Relaxed structures: Pnma GeSe(001) on F-43m TaRuSb(110)

2 cells of GeSe(001) on 3 of TaRuSb(110), with [010] along [1-1-2]; the film is strained by −0.7% and −2.5% in the plane and +1.9% along its normal. The learned potential PET-MAD placed the film on the substrate, for up to three pairs of terminations. DFT then relaxed up to 6 Å on each side of the interface, with the rest of the substrate held and the rest of the film rigid, and the same atoms of each slab alone.

The interface (40 Ge, 33 Ru, 33 Sb, 40 Se and 33 Ta atoms), relaxed in r2SCAN+rVV10:
179
Lattice="4.342 6.1405 0 -8.684 6.1405 0 0 0 60.48" pbc="T T F"
Sb 0.003 2.966 6.64
Sb -4.339 9.106 6.64
Sb 0.003 9.106 6.64
Ru -6.508 4.646 6.951
Ru -2.166 4.646 6.951
Ru 2.176 4.646 6.951
Ta -8.682 6.138 6.952
Ta -4.34 6.138 6.952
Ta 0.002 6.138 6.952
Ta -2.169 3.086 8.922
Ta 2.173 3.086 8.922
Ta -2.169 9.227 8.922
Ru 0 1.496 8.992
Sb -6.513 6.159 9.047
Sb -2.171 6.159 9.047
Sb 2.171 6.159 9.047
Ru -4.342 7.636 8.992
Ru 0 7.636 8.992
Sb 0 3.068 11.135
Sb -4.342 9.208 11.135
Sb 0 9.208 11.135
Ru -6.513 4.607 11.169
Ru -2.171 4.607 11.169
Ru 2.171 4.607 11.169
Ta -4.34 6.13 11.181
Ta 0.002 6.13 11.181
Ta -4.34 12.27 11.181
Ru 0 1.535 13.32
Ta -2.171 3.07 13.32
Ta 2.171 3.07 13.32
Sb -6.513 6.141 13.32
Sb -2.171 6.141 13.32
Sb 2.171 6.141 13.32
Ru -4.342 7.676 13.32
Ru 0 7.676 13.32
Ta -2.171 9.211 13.32
Ta 0 0 15.491
Sb -4.342 3.07 15.491
Sb 0 3.07 15.491
Ru -6.513 4.605 15.491
Ru -2.171 4.605 15.491
Ru 2.171 4.605 15.491
Ta -4.342 6.141 15.491
Ta 0 6.141 15.491
Sb -4.342 9.211 15.491
Ru 0 1.535 17.662
Ta -2.171 3.07 17.662
Ta 2.171 3.07 17.662
Sb -6.513 6.141 17.662
Sb -2.171 6.141 17.662
Sb 2.171 6.141 17.662
Ru -4.342 7.676 17.662
Ru 0 7.676 17.662
Ta -2.171 9.211 17.662
Ta 0 0 19.833
Sb -4.342 3.07 19.833
Sb 0 3.07 19.833
Ru -6.513 4.605 19.833
Ru -2.171 4.605 19.833
Ru 2.171 4.605 19.833
Ta -4.342 6.141 19.833
Ta 0 6.141 19.833
Sb -4.342 9.211 19.833
Ru 0 1.535 22.003
Ta -2.171 3.07 22.003
Ta 2.171 3.07 22.003
Sb -6.513 6.141 22.003
Sb -2.171 6.141 22.003
Sb 2.171 6.141 22.003
Ru -4.342 7.676 22.003
Ru 0 7.676 22.003
Ta -2.171 9.211 22.003
Sb 0.008 3.062 24.174
Ru -2.16 4.596 24.165
Ru 2.172 4.602 24.17
Ta -4.339 6.136 24.17
Ta -0.002 6.141 24.172
Sb -4.342 9.208 24.175
Sb 0.009 9.203 24.178
Ru -2.164 10.733 24.171
Ta -4.337 12.271 24.169
Ru 0.024 1.496 26.34
Ta -2.14 3.053 26.339
Sb -6.483 6.119 26.333
Sb -2.16 6.161 26.308
Sb 2.156 6.153 26.307
Ru -4.341 7.654 26.32
Ta 2.163 3.059 26.363
Ru 0.006 7.672 26.36
Ta -2.16 9.204 26.365
Ru -2.141 4.658 28.41
Ta -4.302 12.248 28.433
Sb -4.275 3.102 28.5
Ru -6.417 4.641 28.507
Ru 2.17 4.697 28.452
Ta -4.339 6.119 28.533
Sb -4.352 9.216 28.459
Sb 0.026 3.025 28.595
Ta -0.012 6.131 28.59
Ge 2.362 6.705 30.003
Ge -2.339 5.532 30.617
Se -7.399 5.41 30.749
Se -4.372 7.157 30.905
Se -0.456 6.92 31.131
Ge -1.027 2.568 32.028
Se -3.09 3.947 32.242
Ge -2.677 9.47 32.232
Ge 1.603 5.617 32.27
Ge -5.602 5.56 32.526
Se -4.645 10.116 33.736
Se 0.264 4.189 33.8
Se -6.966 7.135 33.882
Se 2.388 7.275 33.936
Ge -1.752 5.663 34.371
Ge 0.287 8.662 34.572
Ge -5.922 8.757 35.54
Ge -3.849 11.773 35.525
Se -2.585 3.952 36.085
Se -4.012 7.281 36.226
Se -1.841 10.351 36.226
Se -0.431 6.939 36.279
Ge -0.524 2.518 36.711
Ge 1.647 5.589 36.711
Ge -4.867 5.587 37.936
Ge -2.696 8.657 37.936
Se 0.329 4.214 38.418
Se 2.5 7.285 38.418
Se -6.89 7.009 38.561
Se -4.719 10.079 38.561
Ge -1.699 5.625 39.039
Ge 0.472 8.695 39.039
Ge -6.037 8.704 40.264
Ge -3.866 11.774 40.264
Se -2.551 3.933 40.745
Se -0.38 7.003 40.745
Se -4.012 7.281 40.883
Se -1.841 10.351 40.883
Ge -0.524 2.518 41.369
Ge 1.647 5.589 41.369
Ge -4.867 5.587 42.593
Ge -2.696 8.657 42.593
Se 0.329 4.214 43.076
Se 2.5 7.285 43.076
Se -6.89 7.009 43.218
Se -4.719 10.079 43.218
Ge -1.699 5.625 43.696
Ge 0.472 8.695 43.696
Ge -6.037 8.704 44.922
Ge -3.866 11.774 44.922
Se -2.551 3.933 45.403
Se -0.38 7.003 45.403
Se -4.012 7.281 45.541
Se -1.841 10.351 45.541
Ge -0.524 2.518 46.026
Ge 1.647 5.589 46.026
Ge -4.867 5.587 47.251
Ge -2.696 8.657 47.251
Se 0.329 4.214 47.733
Se 2.5 7.285 47.733
Se -6.89 7.009 47.876
Se -4.719 10.079 47.876
Ge -1.686 5.633 48.424
Ge 0.485 8.703 48.424
Ge -6.081 8.741 49.567
Ge -3.91 11.811 49.567
Se -2.526 3.927 50.116
Se -0.355 6.997 50.116
Se -4.035 7.298 50.228
Se -1.865 10.368 50.228
Ge -0.507 2.499 50.81
Ge 1.664 5.57 50.81
Ge -4.836 5.562 51.891
Ge -2.665 8.633 51.891
Se -6.92 7.033 52.441
Se -4.749 10.103 52.441
Se 0.219 4.289 52.481
Se 2.39 7.36 52.481
Ge 2.018 3.017 53.798
Ge 4.189 6.087 53.798

The strained slab of Pnma GeSe(001) alone (40 Ge and 40 Se atoms), relaxed in r2SCAN+rVV10:
80
Lattice="4.342 6.1405 0 -8.684 6.1405 0 0 0 38.4" pbc="T T F"
Ge -2.219 5.963 7.427
Ge -0.048 9.034 7.427
Se -4.033 7.245 8.715
Se -1.862 10.315 8.716
Se -2.499 3.859 8.819
Se -0.329 6.929 8.819
Ge -0.392 2.37 9.311
Ge 1.779 5.44 9.311
Ge -4.754 5.453 10.408
Ge -2.584 8.523 10.407
Se 0.422 4.097 10.991
Se -6.779 6.882 11.049
Se 2.593 7.168 10.99
Se -4.608 9.953 11.049
Ge -1.653 5.562 11.615
Ge 0.519 8.633 11.615
Ge -5.936 8.588 12.762
Ge -3.765 11.659 12.762
Se -2.458 3.829 13.307
Se -0.287 6.899 13.307
Se -3.919 7.163 13.446
Se -1.748 10.233 13.446
Ge -0.432 2.401 13.932
Ge 1.739 5.471 13.932
Ge -4.775 5.469 15.156
Ge -2.604 8.539 15.156
Se 0.421 4.097 15.639
Se 2.592 7.167 15.639
Se -6.798 6.891 15.781
Se -4.627 9.962 15.781
Ge -1.607 5.507 16.259
Ge 0.564 8.577 16.259
Ge -5.945 8.586 17.485
Ge -3.774 11.656 17.485
Se -2.459 3.816 17.965
Se -0.287 6.886 17.965
Se -3.919 7.163 18.104
Se -1.748 10.233 18.104
Ge -0.432 2.401 18.589
Ge 1.739 5.471 18.589
Ge -4.775 5.469 19.814
Ge -2.604 8.539 19.814
Se 0.421 4.097 20.296
Se 2.592 7.167 20.296
Se -6.798 6.891 20.439
Se -4.627 9.962 20.439
Ge -1.607 5.507 20.917
Ge 0.564 8.577 20.917
Ge -5.945 8.586 22.142
Ge -3.774 11.656 22.142
Se -2.459 3.816 22.623
Se -0.287 6.886 22.623
Se -3.919 7.163 22.761
Se -1.748 10.233 22.761
Ge -0.432 2.401 23.246
Ge 1.739 5.471 23.246
Ge -4.775 5.469 24.471
Ge -2.604 8.539 24.471
Se 0.421 4.097 24.953
Se 2.592 7.167 24.953
Se -6.798 6.891 25.096
Se -4.627 9.962 25.096
Ge -1.593 5.515 25.644
Ge 0.578 8.585 25.644
Ge -5.989 8.623 26.787
Ge -3.818 11.694 26.787
Se -2.434 3.809 27.336
Se -0.263 6.879 27.336
Se -3.943 7.18 27.448
Se -1.772 10.25 27.448
Ge -0.415 2.382 28.031
Ge 1.756 5.452 28.031
Ge -4.743 5.444 29.111
Ge -2.572 8.515 29.111
Se 0.311 4.172 29.702
Se -6.828 6.915 29.662
Se 2.482 7.242 29.702
Se -4.657 9.985 29.662
Ge -6.574 9.04 31.018
Ge -4.403 12.11 31.018
